Relaxed surfaces of Ca2RuAuO6 (Imma)

Miller indices refer to the conventional cell with roughly a = 7.1 Å, b = 10.4 Å, c = 7.4 Å. A slab's termination, or an adsorbate's site, needn't be the most stable one. Unless it was free, the lattice is the bulk crystal's, which may come from another functional.

A (011) slab (4 Au, 8 Ca, 24 O and 4 Ru atoms, net moment 7.9 μB), relaxed in r2SCAN with the first 16 atoms held:
40
Lattice="6.8308 0 0 3.4154 6.3298 0 0 0 25.6237" pbc="T T F"
O 5.336 5.09 11.24
O 8.325 5.09 11.24
Ca 0 0 11.652
Ru 3.415 0 11.652
Au 1.708 3.165 11.652
Au 5.123 3.165 11.652
O 1.921 1.24 12.064
O 4.91 1.24 12.064
O 1.921 3.337 13.613
O 4.91 3.337 13.613
O 6.831 6.038 13.56
O 3.415 5.834 13.837
Ca 1.708 0.93 14.677
Ca 5.123 0.93 14.677
Ru 3.415 4.095 14.677
Ca 6.831 4.095 14.677
O 1.371 1.434 7.507
O 5.46 1.434 7.507
O 6.831 3.789 7.854
O 3.415 4.44 7.996
Ru 6.831 2.101 8.413
Ca 3.415 2.331 8.481
Ca 5.153 5.299 8.808
Ca 8.508 5.299 8.808
O 6.831 0.691 9.57
O 5.309 2.97 9.696
O 8.353 2.97 9.696
O 3.415 0.369 9.779
O 3.415 2.329 15.614
O 4.873 4.864 15.689
O 8.788 4.864 15.689
O 6.831 2.076 15.816
O 1.484 0.673 17.702
O 5.347 0.673 17.702
Ru 6.831 1.924 17.661
Ca 3.415 2.033 17.796
Au 5.128 5.031 17.85
Au 8.533 5.031 17.85
O 5.447 3.113 18.226
O 8.214 3.113 18.226

A (100) slab (6 Au, 12 Ca, 36 O and 6 Ru atoms, net moment 12.9 μB), relaxed in r2SCAN with the first 28 atoms held:
60
Lattice="7.5218 0 0 0 10.1826 0 0 0 25.2662" pbc="T T F"
O 0.405 1.242 10.925
O 0.405 3.849 10.925
O 7.116 6.333 10.925
O 7.116 8.94 10.925
Au 1.88 2.546 11.139
Ca 5.641 2.546 11.139
Ca 1.88 7.637 11.139
Au 5.641 7.637 11.139
O 3.356 1.242 11.352
O 3.356 3.849 11.352
O 4.166 6.333 11.352
O 4.166 8.94 11.352
Ca 0 0 12.846
Ru 3.761 0 12.846
O 5.469 0.899 12.846
O 5.469 4.192 12.846
Ca 0 5.091 12.846
Ru 3.761 5.091 12.846
O 2.052 5.99 12.846
O 2.052 9.284 12.846
O 3.356 1.242 14.341
O 3.356 3.849 14.341
O 4.166 6.333 14.341
O 4.166 8.94 14.341
Au 1.88 2.546 14.554
Ca 5.641 2.546 14.554
Ca 1.88 7.637 14.554
Au 5.641 7.637 14.554
O 3.986 3.174 7.77
O 3.536 8.265 7.77
Ca 6.166 2.649 7.883
Ca 1.355 7.741 7.883
Au 2.367 2.17 7.959
O 0.524 4.013 8.049
Au 5.155 7.262 7.959
O 6.998 9.104 8.049
O 0.622 1.315 8.167
O 6.9 6.406 8.167
Ca 3.705 4.94 9.331
Ca 3.817 10.032 9.331
Ru 7.505 0.006 9.379
O 5.797 0.973 9.375
Ru 0.016 5.097 9.379
O 1.724 6.064 9.375
O 5.843 4.227 9.492
O 1.679 9.319 9.492
O 0.302 3.773 14.722
O 7.22 8.865 14.722
O 0.409 1.183 14.762
O 7.113 6.274 14.762
Ca 3.902 5.065 16.243
Ru 7.134 5.075 16.206
Ru 0.388 10.166 16.206
Ca 3.619 10.156 16.243
O 5.778 3.79 16.376
O 1.744 8.881 16.376
O 6.292 0.024 16.876
O 1.229 5.116 16.876
O 1.559 1.067 17.048
O 5.963 6.159 17.048

A (001) slab (6 Au, 12 Ca, 36 O and 6 Ru atoms, net moment 10 μB), relaxed in r2SCAN:
60
Lattice="6.8308 0 0 0 10.1826 0 0 0 27.1133" pbc="T T F"
O 0.959 5.739 6.82
O 5.219 6.316 7.697
Ca 3.321 4.958 7.839
O 5.392 3.783 7.995
Ru 6.663 5.196 8.024
O 1.356 3.827 8.266
Au 5.192 2.541 9.587
O 0.14 5.978 9.609
Au 1.708 2.584 9.711
Ca 5.143 7.636 9.749
O 3.329 5.873 9.881
O 0.052 8.823 9.914
O 3.502 9.417 10.003
Ca 1.846 7.74 10.17
O 2.038 1.253 11.158
O 4.954 1.359 11.179
O 4.932 4.008 11.211
O 1.976 3.924 11.362
Ca 0.05 0.053 11.527
Ru 3.485 0.118 11.624
Ru 3.446 5.05 11.617
Ca 0.032 5.214 11.776
O 4.898 6.462 11.983
O 2.022 9.035 12.12
O 1.988 6.377 12.165
O 4.938 9.145 12.151
O 3.492 0.961 13.361
O 3.513 4.174 13.376
Ca 5.197 2.575 13.47
Au 5.17 7.739 13.484
Ca 1.782 2.575 13.597
Au 1.755 7.739 13.584
O 0.077 0.961 13.706
O 0.098 4.174 13.692
O 5.403 6.377 14.903
O 5.437 9.035 14.948
O 1.523 9.145 14.917
O 1.482 6.462 15.085
Ca 3.447 5.214 15.292
Ru 0.07 0.118 15.444
Ca 3.465 0.053 15.54
Ru 0.031 5.05 15.45
O 5.391 3.924 15.705
O 5.453 1.253 15.909
O 1.539 1.359 15.888
O 1.517 4.008 15.857
Ca 5.261 7.74 16.898
O 0.086 9.417 17.065
O 6.744 5.873 17.187
O 3.467 8.823 17.153
Ca 1.727 7.636 17.318
Au 5.123 2.584 17.357
Au 1.776 2.541 17.48
O 3.556 5.978 17.459
O 4.771 3.827 18.802
Ru 3.247 5.196 19.044
O 1.976 3.783 19.073
Ca 6.737 4.958 19.229
O 1.804 6.316 19.371
O 4.374 5.739 20.248
